Crystal record: Rb2CdGe (Cmcm)

Rb2CdGe was modelled from Rb2CdPb (Cmcm; itself a constructed crystal) by replacing Pb by Ge.

Method
HSE06: hybrid DFT (VASP), gave the structure
r2SCAN: meta-GGA DFT (VASP), relaxed for itself
SevenNet-l3i5: machine-learned potential, relaxed for itself
LAK: meta-GGA DFT (VASP), at the HSE06 geometry

Computing times, on virtual CPUs of a shared AMD EPYC server
Method | k-points | One run
HSE06 (VASP) | 3×3×3 | not given
r2SCAN (VASP) | 4×4×4 | not given
LAK (VASP) | 4×4×4 | not given
TASK (GPAW) | 4×4×4 | 3.4 min on 2 CPUs
PBE0 (VASP) | 2×2×2 | not given
SevenNet-l3i5 | n/a | under 1 s on 1 CPU
One run is the wall time to compute the 8-atom cell from scratch, at fixed geometry with those k-points, plus any analysis of its bands, orbitals and charges, which differs between methods. Semilocal runs correct the energies, forces and stresses of HSE06 (VASP) for a coarse k-mesh, and a single run's time leaves them out.

The HSE06 k-mesh is coarse, which can put its gap about 0.05 eV off.

Structure
The crystal is orthorhombic (Cmcm). Its primitive cell in extended XYZ format, in Å:
8
Lattice="5.561 -4.1866 0 5.561 4.1866 0 0 0 6.5886" pbc="T T T"
Rb 7.452 -1.167 1.647
Rb 3.67 1.167 4.941
Rb 7.452 1.167 4.941
Rb 3.67 -1.167 1.647
Cd 0 0 0
Cd 0 0 3.294
Ge 5.561 2.146 1.647
Ge 5.561 -2.146 4.941

Properties
Band gap (eV): HSE06 gives 0.56, r2SCAN gives 0.37, LAK gives 0.45
Formation energy (eV/atom): HSE06 gives −0.110, r2SCAN gives −0.192, SevenNet-l3i5 gives −0.123
Volume per atom (Å³): HSE06 gives 38.35, r2SCAN gives 37.37, SevenNet-l3i5 gives 39.38
Bulk modulus (GPa): SevenNet-l3i5 gives 13
Harmonic-mean electron mass (m_e): r2SCAN gives 0.536
Harmonic-mean hole mass (m_e): r2SCAN gives 1.13

In HSE06 the gap is indirect. PBE0 typically makes a semiconductor's gap 0.5 eV too wide. The hybrid PBE0 in the program VASP disagrees on the band gap, giving 1.14 eV.

Stability
At 0 K, SevenNet-l3i5 finds no imaginary vibration in a supercell of 64 atoms.